Relaxed structures from a DFT study of SiBr2 adsorbed on Mo(110)

They can include metastable forms and reference structures, such as a clean host or a free molecule. Learned potentials proposed many of the starting structures, and made any amorphous part.

A slab (Br2Mo64Si), relaxed in rev-vdW-DF2 with the first 32 atoms held:
67
Lattice="10.9074 0 0 -3.6358 10.2836 0 0 0 22.5" pbc="T T F"
Mo 0 0 6
Mo 2.727 0 6
Mo 5.454 0 6
Mo 8.181 0 6
Mo -0.909 2.571 6
Mo 1.818 2.571 6
Mo 4.545 2.571 6
Mo 7.272 2.571 6
Mo -1.818 5.142 6
Mo 0.909 5.142 6
Mo 3.636 5.142 6
Mo 6.363 5.142 6
Mo -2.727 7.713 6
Mo 0 7.713 6
Mo 2.727 7.713 6
Mo 5.454 7.713 6
Mo 0.909 1.285 8.226
Mo 3.636 1.285 8.226
Mo 6.363 1.285 8.226
Mo 9.089 1.285 8.226
Mo 0 3.856 8.226
Mo 2.727 3.856 8.226
Mo 5.454 3.856 8.226
Mo 8.181 3.856 8.226
Mo -0.909 6.427 8.226
Mo 1.818 6.427 8.226
Mo 4.545 6.427 8.226
Mo 7.272 6.427 8.226
Mo -1.818 8.998 8.226
Mo 0.909 8.998 8.226
Mo 3.636 8.998 8.226
Mo 6.363 8.998 8.226
Mo 0.006 0.024 10.44
Mo -0.896 2.579 10.436
Mo 4.532 2.562 10.437
Mo 3.63 5.117 10.441
Mo 8.185 0.001 10.49
Mo 1.818 2.571 10.461
Mo 7.272 2.571 10.485
Mo 0.902 5.144 10.461
Mo 6.359 5.141 10.491
Mo 9.078 5.153 10.477
Mo -2.721 7.728 10.455
Mo 0 7.713 10.46
Mo 2.722 7.697 10.455
Mo 5.454 7.713 10.464
Mo -0.902 10.282 10.461
Mo 1.829 10.272 10.478
Mo 0.883 1.291 12.586
Mo 3.63 1.281 12.606
Mo 6.256 1.331 12.602
Mo 8.289 3.81 12.601
Mo 0.007 3.861 12.605
Mo 2.753 3.851 12.586
Mo -0.907 6.441 12.599
Mo 1.785 6.44 12.607
Mo 4.449 6.409 12.606
Mo -1.784 8.986 12.606
Mo 0.908 8.984 12.6
Mo 6.458 9.016 12.605
Mo 9.117 1.261 12.664
Mo 5.427 3.88 12.664
Mo 7.243 6.445 12.719
Mo 3.666 8.981 12.719
Si 5.455 7.712 14.411
Br 7.525 0.607 14.74
Br 7.021 4.537 14.737

A slab (Br2Mo64Si), relaxed in rev-vdW-DF2 with the first 32 atoms held:
67
Lattice="10.9074 0 0 -3.6358 10.2836 0 0 0 22.5" pbc="T T F"
Mo 0 0 6
Mo 2.727 0 6
Mo 5.454 0 6
Mo 8.181 0 6
Mo -0.909 2.571 6
Mo 1.818 2.571 6
Mo 4.545 2.571 6
Mo 7.272 2.571 6
Mo -1.818 5.142 6
Mo 0.909 5.142 6
Mo 3.636 5.142 6
Mo 6.363 5.142 6
Mo -2.727 7.713 6
Mo 0 7.713 6
Mo 2.727 7.713 6
Mo 5.454 7.713 6
Mo 0.909 1.285 8.226
Mo 3.636 1.285 8.226
Mo 6.363 1.285 8.226
Mo 9.089 1.285 8.226
Mo 0 3.856 8.226
Mo 2.727 3.856 8.226
Mo 5.454 3.856 8.226
Mo 8.181 3.856 8.226
Mo -0.909 6.427 8.226
Mo 1.818 6.427 8.226
Mo 4.545 6.427 8.226
Mo 7.272 6.427 8.226
Mo -1.818 8.998 8.226
Mo 0.909 8.998 8.226
Mo 3.636 8.998 8.226
Mo 6.363 8.998 8.226
Mo 7.259 2.558 10.432
Mo 0.015 7.722 10.43
Mo 5.48 7.71 10.45
Mo 7.269 10.263 10.432
Mo 2.715 0.006 10.466
Mo 5.445 0.004 10.458
Mo -0.905 2.563 10.481
Mo 1.804 2.574 10.479
Mo 4.53 2.58 10.478
Mo -1.812 5.142 10.451
Mo 0.926 5.132 10.507
Mo 3.644 5.149 10.463
Mo 6.36 5.143 10.463
Mo -2.719 7.712 10.463
Mo 2.74 7.709 10.479
Mo 4.547 10.279 10.472
Mo 3.701 1.249 12.614
Mo 9.092 1.245 12.585
Mo 0.921 1.259 12.621
Mo 6.362 1.283 12.605
Mo 5.464 3.816 12.603
Mo 8.141 3.787 12.608
Mo 4.613 6.396 12.625
Mo -0.87 6.49 12.614
Mo 1.777 6.507 12.625
Mo -1.838 9.038 12.597
Mo 0.916 9.003 12.6
Mo 3.632 9.02 12.58
Mo 6.382 8.978 12.594
Mo 2.764 3.837 12.706
Mo -0.1 3.901 12.707
Mo 7.263 6.421 12.667
Si 9.002 5.192 14.41
Br 1.225 2.776 14.735
Br 3.163 5.73 14.729

A slab (Br2Mo64Si), relaxed in rev-vdW-DF2 with the first 32 atoms held:
67
Lattice="10.9074 0 0 -3.6358 10.2836 0 0 0 22.5" pbc="T T F"
Mo 0 0 6
Mo 2.727 0 6
Mo 5.454 0 6
Mo 8.181 0 6
Mo -0.909 2.571 6
Mo 1.818 2.571 6
Mo 4.545 2.571 6
Mo 7.272 2.571 6
Mo -1.818 5.142 6
Mo 0.909 5.142 6
Mo 3.636 5.142 6
Mo 6.363 5.142 6
Mo -2.727 7.713 6
Mo 0 7.713 6
Mo 2.727 7.713 6
Mo 5.454 7.713 6
Mo 0.909 1.285 8.226
Mo 3.636 1.285 8.226
Mo 6.363 1.285 8.226
Mo 9.089 1.285 8.226
Mo 0 3.856 8.226
Mo 2.727 3.856 8.226
Mo 5.454 3.856 8.226
Mo 8.181 3.856 8.226
Mo -0.909 6.427 8.226
Mo 1.818 6.427 8.226
Mo 4.545 6.427 8.226
Mo 7.272 6.427 8.226
Mo -1.818 8.998 8.226
Mo 0.909 8.998 8.226
Mo 3.636 8.998 8.226
Mo 6.363 8.998 8.226
Mo 4.53 2.56 10.435
Mo 0.929 5.153 10.434
Mo -2.723 7.735 10.435
Mo 0.004 0.012 10.456
Mo 2.718 0.007 10.465
Mo 1.804 2.579 10.474
Mo 7.273 2.565 10.467
Mo 9.99 2.576 10.473
Mo -1.804 5.136 10.476
Mo 3.633 5.127 10.462
Mo 6.361 5.14 10.465
Mo 0.005 7.714 10.461
Mo 2.743 7.7 10.482
Mo 5.454 7.712 10.499
Mo 1.817 10.281 10.452
Mo 4.547 10.257 10.451
Mo 0.971 1.24 12.618
Mo 3.632 1.292 12.589
Mo 6.362 1.257 12.591
Mo 9.087 1.297 12.589
Mo 5.406 3.801 12.608
Mo 0.014 3.864 12.63
Mo 2.695 3.866 12.61
Mo -0.871 6.43 12.588
Mo 1.826 6.413 12.596
Mo 7.362 6.456 12.611
Mo -1.849 8.998 12.605
Mo 0.907 8.989 12.601
Mo 3.536 9.055 12.631
Mo 8.127 3.89 12.711
Mo 4.593 6.394 12.732
Mo 6.397 8.971 12.65
Si 6.4 5.099 14.42
Br 9.588 2.857 14.724
Br 4.825 8.338 14.748

A slab (Br2Mo64Si), relaxed in rev-vdW-DF2 with the first 32 atoms held:
67
Lattice="10.9074 0 0 -3.6358 10.2836 0 0 0 22.5" pbc="T T F"
Mo 0 0 6
Mo 2.727 0 6
Mo 5.454 0 6
Mo 8.181 0 6
Mo -0.909 2.571 6
Mo 1.818 2.571 6
Mo 4.545 2.571 6
Mo 7.272 2.571 6
Mo -1.818 5.142 6
Mo 0.909 5.142 6
Mo 3.636 5.142 6
Mo 6.363 5.142 6
Mo -2.727 7.713 6
Mo 0 7.713 6
Mo 2.727 7.713 6
Mo 5.454 7.713 6
Mo 0.909 1.285 8.226
Mo 3.636 1.285 8.226
Mo 6.363 1.285 8.226
Mo 9.089 1.285 8.226
Mo 0 3.856 8.226
Mo 2.727 3.856 8.226
Mo 5.454 3.856 8.226
Mo 8.181 3.856 8.226
Mo -0.909 6.427 8.226
Mo 1.818 6.427 8.226
Mo 4.545 6.427 8.226
Mo 7.272 6.427 8.226
Mo -1.818 8.998 8.226
Mo 0.909 8.998 8.226
Mo 3.636 8.998 8.226
Mo 6.363 8.998 8.226
Mo 1.841 2.603 10.415
Mo 5.431 7.68 10.415
Mo 0 0 10.459
Mo 2.723 0.002 10.473
Mo 5.454 0 10.462
Mo -0.906 2.568 10.473
Mo 4.552 2.566 10.465
Mo 7.286 2.561 10.479
Mo -1.818 5.142 10.462
Mo 0.902 5.147 10.465
Mo 3.636 5.142 10.461
Mo 6.369 5.137 10.465
Mo -0.014 7.723 10.479
Mo 2.72 7.717 10.465
Mo 8.178 7.715 10.473
Mo 4.548 10.282 10.473
Mo 3.655 1.282 12.611
Mo 6.356 1.281 12.603
Mo 0.956 1.352 12.552
Mo -0.009 3.873 12.611
Mo 2.725 3.853 12.579
Mo 5.446 3.862 12.606
Mo 8.183 3.864 12.603
Mo -0.911 6.419 12.603
Mo 1.825 6.422 12.605
Mo 4.547 6.43 12.579
Mo 7.281 6.41 12.611
Mo 6.315 8.931 12.552
Mo 0.916 9.003 12.603
Mo 3.617 9.001 12.611
Mo 9.062 1.305 12.724
Mo -1.79 8.979 12.724
Si 0 0 14.36
Br 9.233 1.185 15.621
Br -1.958 9.098 15.619
